Relaxed crystal structures

FeCr2S4 (C2/m), relaxed in r2SCAN:
{"group": "C2/m", "cell": {"a": 12.849, "b": 3.458, "c": 6.03, "beta": 118.29}, "sites": [["Fe", "2a", 0, 0, 0], ["Cr", "4i", 0.2609, 0, 0.2715], ["S", "4i", 0.1299, 0, 0.4519], ["S", "4i", 0.366, 0, 0.0291]]}

Mn2SiS4 (Pnma), relaxed in r2SCAN:
{"group": "Pnma", "cell": {"a": 12.618, "b": 7.379, "c": 5.921}, "sites": [["Mn", "4a", 0, 0, 0], ["Mn", "4c", 0.2293, 0.25, 0.4904], ["Si", "4c", 0.4102, 0.25, 0.9074], ["S", "4c", 0.0663, 0.25, 0.7373], ["S", "4c", 0.4075, 0.25, 0.2629], ["S", "8d", 0.1669, 0.5225, 0.2538]]}

MgCr2S4 (C2/m), relaxed in r2SCAN:
{"group": "C2/m", "cell": {"a": 13.218, "b": 3.504, "c": 5.976, "beta": 115.94}, "sites": [["Mg", "2a", 0, 0, 0], ["Cr", "4i", 0.2588, 0, 0.2756], ["S", "4i", 0.1318, 0, 0.4642], ["S", "4i", 0.3579, 0, 0.0151]]}

CoGa2S4 (I-4), relaxed in r2SCAN:
{"group": "I-4", "cell": {"a": 5.275, "c": 10.401}, "sites": [["Co", "2a", 0, 0, 0], ["Ga", "2b", 0, 0, 0.5], ["Ga", "2c", 0, 0.5, 0.25], ["S", "8g", 0.2452, 0.2546, 0.872]]}
